Relaxed surfaces of Pd5PbP (P4/mmm)

Miller indices refer to the conventional cell with roughly a = 4.0 Å, c = 7.2 Å. A slab's termination, or an adsorbate's site, needn't be the most stable one. Unless it was free, the lattice is the bulk crystal's, which may come from another functional.

A (001) slab (2 P, 2 Pb and 10 Pd atoms), relaxed in RPBE with the first 6 atoms held:
14
Lattice="5.7102 0 0 0 5.7102 0 0 0 19.471" pbc="T T F"
P 0 0 8.615
P 2.855 2.855 8.615
Pd 1.428 1.428 10.02
Pd 4.283 1.428 10.02
Pd 1.428 4.283 10.02
Pd 4.283 4.283 10.02
Pd 1.823 1.032 7.369
Pd 4.678 1.823 7.369
Pd 1.032 3.887 7.369
Pd 3.887 4.678 7.369
Pd 0 0 12.104
Pd 2.855 2.855 12.104
Pb 2.855 0 12.375
Pb 0 2.855 12.375

A (001) slab (2 P, 2 Pb and 10 Pd atoms), relaxed in RPBE with the first 8 atoms held:
14
Lattice="5.7102 0 0 0 5.7102 0 0 0 19.471" pbc="T T F"
Pb 2.855 0 5.846
Pb 0 2.855 5.846
Pd 0 0 6.117
Pd 2.855 2.855 6.117
Pd 1.428 1.428 8.201
Pd 4.283 1.428 8.201
Pd 1.428 4.283 8.201
Pd 4.283 4.283 8.201
P 0 0 9.757
P 2.855 2.855 9.757
Pd 1.835 1.02 10.893
Pd 4.69 1.835 10.893
Pd 1.02 3.875 10.893
Pd 3.875 4.69 10.893

A (001) slab with OH added as an adsorbate (1 H, 1 O, 2 P, 2 Pb and 10 Pd atoms), relaxed in RPBE with the first 8 atoms held:
16
Lattice="5.7102 0 0 0 5.7102 0 0 0 19.471" pbc="T T F"
Pb 2.855 0 5.846
Pb 0 2.855 5.846
Pd 0 0 6.117
Pd 2.855 2.855 6.117
Pd 1.428 1.428 8.201
Pd 4.283 1.428 8.201
Pd 1.428 4.283 8.201
Pd 4.283 4.283 8.201
P 5.455 0.103 9.707
P 2.591 2.905 9.775
Pd 3.455 4.899 10.735
Pd 0.653 4.002 10.805
Pd 1.375 1.26 10.991
Pd 4.313 1.983 10.961
O 5.594 1.35 12.66
H 0.06 2.104 13.249

A (001) slab (4 P, 4 Pb and 20 Pd atoms), relaxed in r2SCAN with the first 10 atoms held:
28
Lattice="5.6203 0 0 0 5.6203 0 0 0 26.5264" pbc="T T F"
Pd 0 0 12.172
Pb 2.81 0 12.172
Pb 0 2.81 12.172
Pd 2.81 2.81 12.172
Pd 1.405 1.405 14.354
Pd 4.215 1.405 14.354
Pd 1.405 4.215 14.354
Pd 4.215 4.215 14.354
P 0 0 15.744
P 2.81 2.81 15.744
Pd 1.834 0.976 7.419
Pd 4.644 1.834 7.419
Pd 0.976 3.787 7.419
Pd 3.787 4.644 7.419
P 0 0 8.488
P 2.81 2.81 8.488
Pd 4.046 1.236 10.012
Pd 1.236 1.574 10.012
Pd 4.384 4.046 10.012
Pd 1.574 4.384 10.012
Pd 1.432 1.378 17.135
Pd 4.242 1.432 17.135
Pd 1.378 4.188 17.135
Pd 4.188 4.242 17.135
Pd 0 0 19.164
Pd 2.81 2.81 19.164
Pb 2.81 0 19.49
Pb 0 2.81 19.49

A (112) slab (5 P, 5 Pb and 25 Pd atoms), relaxed in r2SCAN:
35
Lattice="5.6203 0 0 0 9.0899 0 0 0 23.7441" pbc="T T F"
Pb 2.81 5.615 7.227
Pd 1.416 3.045 7.35
Pd 4.204 3.045 7.35
P 2.81 1.103 7.528
Pd 0 5.677 7.519
Pd 1.429 8.211 7.744
Pd 4.191 8.211 7.744
Pd 1.4 1.282 9.463
Pd 4.221 1.282 9.463
Pb 0 3.889 9.634
P 0 8.416 9.627
Pd 2.81 3.92 9.708
Pd 1.422 6.455 9.895
Pd 4.199 6.455 9.895
Pd 1.394 8.631 11.633
Pd 4.226 8.631 11.633
Pd 0 2.14 11.872
Pb 2.81 2.14 11.872
P 2.81 6.685 11.872
Pd 1.394 4.739 12.111
Pd 4.226 4.739 12.111
Pd 1.422 6.914 13.849
Pd 4.199 6.914 13.849
Pd 2.81 0.36 14.036
Pb 0 0.39 14.11
P 0 4.954 14.117
Pd 1.4 2.998 14.281
Pd 4.221 2.998 14.281
Pd 1.429 5.158 16
Pd 4.191 5.158 16
P 2.81 3.177 16.216
Pd 0 7.693 16.225
Pd 1.416 1.235 16.394
Pd 4.204 1.235 16.394
Pb 2.81 7.754 16.517

A (111) slab (8 P, 8 Pb and 40 Pd atoms), relaxed in r2SCAN:
56
Lattice="8.1752 0 0 -3.8639 10.5557 0 0 0 24.8805" pbc="T T F"
P 2.972 1.102 7.479
Pd 0.901 1.862 8.112
Pd -1.968 9.738 8.116
Pd -0.098 4.499 8.209
Pd -1.023 7.098 8.189
Pb 5.238 4.95 8.334
Pb 3.352 10.19 8.34
Pd 6.272 2.321 8.597
Pd 4.361 7.581 8.597
Pd 4.413 0.113 8.968
Pd 3.425 2.789 8.957
Pd 2.469 5.422 9.065
Pd 1.529 8.039 9.065
P 1.238 3.523 9.786
P -0.629 8.685 9.791
Pd -0.028 1.491 10.639
Pd -1.013 4.131 10.724
Pd -1.95 6.752 10.711
Pd -2.909 9.401 10.65
Pb 5.272 1.937 11.113
Pd 4.355 4.577 11.125
Pb 3.341 7.21 11.119
Pd 2.417 9.882 11.113
Pd 2.427 2.405 11.572
Pd -0.446 10.296 11.599
Pd 1.44 5.029 11.652
Pd 0.498 7.653 11.659
P 1.203 0.444 12.393
P -0.756 5.705 12.488
Pd 7.182 1.12 13.229
Pd 4.261 9.052 13.221
Pd 6.196 3.744 13.309
Pd 5.205 6.409 13.282
Pd 4.268 1.571 13.756
Pb 3.35 4.212 13.767
Pd 2.342 6.823 13.768
Pb 1.418 9.495 13.762
Pd 1.461 2.018 14.156
Pd 0.475 4.658 14.241
Pd -0.508 7.304 14.23
Pd -1.466 9.953 14.169
P -0.79 2.626 15.095
P -2.788 8.019 15.089
Pd 6.154 0.726 15.815
Pd 3.229 8.666 15.816
Pd 5.198 3.359 15.923
Pd 4.209 6.036 15.913
Pd 2.35 3.828 16.284
Pd 0.397 9.124 16.283
Pb 3.384 1.199 16.547
Pb 1.407 6.514 16.541
Pd 0.546 1.65 16.671
Pd -2.393 9.607 16.692
Pd -0.454 4.287 16.768
Pd -1.449 6.966 16.765
P 5.651 5.047 17.401

A (113) slab (12 P, 12 Pb and 60 Pd atoms), relaxed in r2SCAN:
84
Lattice="5.6203 0 0 0 22.1009 0 0 0 25.3207" pbc="T T F"
Pb 2.81 0.231 7.204
Pd 0 0.211 7.419
Pd 1.418 2.581 8.08
Pd 4.203 2.581 8.08
Pd 1.39 13.61 8.08
Pd 4.23 13.61 8.08
P 0 15.515 8.206
P 2.81 4.508 8.26
Pd 1.405 6.406 8.434
Pd 4.215 6.406 8.434
Pd 1.42 17.395 8.355
Pd 4.2 17.395 8.355
Pb 0 19.823 8.666
Pb 2.81 8.93 8.769
Pd 2.81 20.038 8.975
Pd 0 8.898 9.086
Pd 1.407 11.318 9.731
Pd 4.214 11.318 9.731
Pd 1.403 0.347 9.809
Pd 4.217 0.347 9.809
P 2.81 13.295 9.882
P 0 2.354 9.983
Pd 1.404 4.302 10.209
Pd 4.217 4.302 10.209
Pd 1.414 15.333 10.171
Pd 4.206 15.333 10.171
Pb 2.81 17.856 10.767
Pb 0 6.81 10.872
Pd 2.81 6.813 10.922
Pd 0 17.884 10.857
Pd 1.431 9.248 11.597
Pd 4.189 9.248 11.597
Pd 1.384 20.315 11.563
Pd 4.237 20.315 11.563
P 0 11.179 11.7
P 2.81 0.165 11.764
Pd 1.412 13.131 11.865
Pd 4.209 13.131 11.865
Pd 1.397 2.12 11.96
Pd 4.224 2.12 11.96
Pb 0 15.652 12.613
Pd 2.81 15.664 12.638
Pd 0 4.624 12.682
Pb 2.81 4.636 12.708
Pd 1.414 18.168 13.361
Pd 4.207 18.168 13.361
Pd 1.398 7.157 13.456
Pd 4.222 7.157 13.456
P 2.81 9.109 13.621
P 0 20.123 13.557
Pd 1.379 11.04 13.723
Pd 4.241 11.04 13.723
Pd 1.426 22.074 13.757
Pd 4.194 22.074 13.757
Pd 0 13.474 14.398
Pb 2.81 13.478 14.449
Pd 2.81 2.404 14.464
Pb 0 2.432 14.554
Pd 1.407 15.986 15.112
Pd 4.214 15.986 15.112
Pd 1.396 4.955 15.15
Pd 4.224 4.955 15.15
P 2.81 17.934 15.337
P 0 6.993 15.439
Pd 1.407 19.941 15.512
Pd 4.213 19.941 15.512
Pd 1.403 8.97 15.59
Pd 4.217 8.97 15.59
Pd 2.81 11.389 16.235
Pd 0 0.25 16.345
Pb 0 11.358 16.551
Pb 2.81 0.465 16.654
Pd 1.405 13.882 16.887
Pd 4.215 13.882 16.887
Pd 1.39 2.892 16.966
Pd 4.23 2.892 16.966
P 2.81 4.773 17.115
P 0 15.78 17.061
Pd 1.42 6.677 17.241
Pd 4.201 6.677 17.241
Pd 1.392 17.707 17.24
Pd 4.228 17.707 17.24
Pd 2.81 20.076 17.901
Pb 0 20.057 18.116
